Relaxed structures: Y2Ru3PtSi4

One point defect at a time was put into Y2Ru3PtSi4: Si vacancy (next to 2 Pt, 2 Ru and 1 Si); Ru vacancy (site 1 of 3). The perfect cell has 30 atoms. Its lattice was held, and the atoms relaxed.

Y2Ru3PtSi4 (P-4m2), relaxed in r2SCAN (VASP):
{"group": "P-4m2", "cell": {"a": 4.118, "c": 9.766}, "sites": [["Pt", "1d", 0, 0, 0.5], ["Ru", "1a", 0, 0, 0], ["Ru", "1b", 0.5, 0.5, 0], ["Ru", "1c", 0.5, 0.5, 0.5], ["Si", "2g", 0, 0.5, 0.1174], ["Si", "2g", 0, 0.5, 0.3704], ["Y", "2g", 0, 0.5, 0.7574]]}

Y2Ru3PtSi4 (P-4m2), relaxed in PBEsol (VASP):
{"group": "P-4m2", "cell": {"a": 4.086, "c": 9.749}, "sites": [["Pt", "1d", 0, 0, 0.5], ["Ru", "1a", 0, 0, 0], ["Ru", "1b", 0.5, 0.5, 0], ["Ru", "1c", 0.5, 0.5, 0.5], ["Si", "2g", 0, 0.5, 0.1191], ["Si", "2g", 0, 0.5, 0.3697], ["Y", "2g", 0, 0.5, 0.7567]]}

A neutral Si vacancy (next to 2 Pt, 2 Ru and 1 Si) in Y2Ru3PtSi4 (P-4m2), 30-atom cell, relaxed in r2SCAN (VASP):
29
Lattice="4.1183 4.1183 0 -4.1183 8.2366 0 0 0 9.7663" pbc="T T T"
Si -2.052 8.231 1.147
Si 2.052 8.242 1.147
Si 2.059 4.118 1.156
Y 0 2.059 2.379
Y 0.027 6.168 2.429
Y -0.027 10.305 2.429
Si -2.046 4.112 3.659
Si 2.059 4.118 3.689
Si -2.073 8.243 3.659
Pt 0.002 0.065 4.897
Ru 2.034 2.064 4.862
Pt -0.002 4.053 4.897
Ru -2.059 6.177 4.885
Ru 2.084 6.173 4.862
Pt 0 8.237 4.893
Si 0.025 6.133 6.09
Si -0.025 10.34 6.09
Y 2.059 4.118 7.324
Y -2.044 4.112 7.361
Y -2.074 8.242 7.361
Si -0.005 6.179 8.599
Si 0.005 10.294 8.599
Si 0 2.059 8.667
Ru 0 8.237 9.749
Ru 0.002 4.12 9.765
Ru 4.116 4.116 9.765
Ru -2.059 6.177 9.755
Ru 2.056 6.176 9.762
Ru -2.056 10.297 9.762

A neutral Si vacancy (next to 2 Pt, 2 Ru and 1 Si) in Y2Ru3PtSi4 (P-4m2), 30-atom cell, relaxed in PBEsol (VASP):
29
Lattice="4.0856 4.0856 0 -4.0856 8.1713 0 0 0 9.7487" pbc="T T T"
Si 2.043 4.086 1.17
Si -2.038 8.168 1.166
Si 2.038 8.174 1.166
Y 0 2.043 2.373
Y 0.028 6.114 2.433
Y -0.028 10.229 2.433
Si -2.027 4.076 3.645
Si -2.059 8.181 3.645
Si 2.043 4.086 3.668
Pt -0.001 0.081 4.901
Ru 2.003 2.051 4.872
Pt 0.001 4.004 4.901
Ru -2.043 6.128 4.876
Ru 2.083 6.12 4.872
Pt 0 8.171 4.884
Si 0.025 6.081 6.087
Si -0.025 10.262 6.087
Y -2.034 4.085 7.344
Y 2.043 4.086 7.313
Y -2.052 8.172 7.344
Si 0 2.043 8.585
Si -0.004 6.129 8.566
Si 0.004 10.214 8.566
Ru -0.002 0.002 9.741
Ru 2.042 2.044 9.739
Ru 0.002 4.083 9.741
Ru -2.043 6.128 9.741
Ru 2.043 6.127 9.739
Ru 0 8.171 9.735

A neutral Ru vacancy (site 1 of 3) in Y2Ru3PtSi4 (P-4m2), 30-atom cell, relaxed in r2SCAN (VASP):
{"group": "C222", "cell": {"a": 5.824, "b": 17.472, "c": 9.766}, "sites": [["Pt", "2d", 0, 0, 0.5], ["Pt", "4h", 0, 0.3334, 0.5], ["Ru", "2b", 0, 0.5, 0], ["Ru", "2c", 0, 0.5, 0.5], ["Ru", "4g", 0, 0.1662, 0], ["Ru", "4g", 0, 0.3347, 0], ["Ru", "4h", 0, 0.1661, 0.5], ["Si", "4k", 0.25, 0.25, 0.1179], ["Si", "4k", 0.25, 0.25, 0.3713], ["Si", "8l", 0.2442, 0.0815, 0.886], ["Si", "8l", 0.2498, 0.0829, 0.6313], ["Y", "4k", 0.25, 0.25, 0.7566], ["Y", "8l", 0.2481, 0.0833, 0.2424]]}

A neutral Ru vacancy (site 1 of 3) in Y2Ru3PtSi4 (P-4m2), 30-atom cell, relaxed in PBEsol (VASP):
{"group": "C222", "cell": {"a": 5.778, "b": 17.334, "c": 9.749}, "sites": [["Pt", "2d", 0, 0, 0.5], ["Pt", "4h", 0, 0.3335, 0.5], ["Ru", "2b", 0, 0.5, 0], ["Ru", "2c", 0, 0.5, 0.5], ["Ru", "4g", 0, 0.1668, 0], ["Ru", "4g", 0, 0.3353, 0], ["Ru", "4h", 0, 0.1661, 0.5], ["Si", "4k", 0.25, 0.25, 0.1192], ["Si", "4k", 0.25, 0.25, 0.3706], ["Si", "8l", 0.2396, 0.0802, 0.8863], ["Si", "8l", 0.2496, 0.0829, 0.6325], ["Y", "4k", 0.25, 0.25, 0.7565], ["Y", "8l", 0.2493, 0.0835, 0.2433]]}
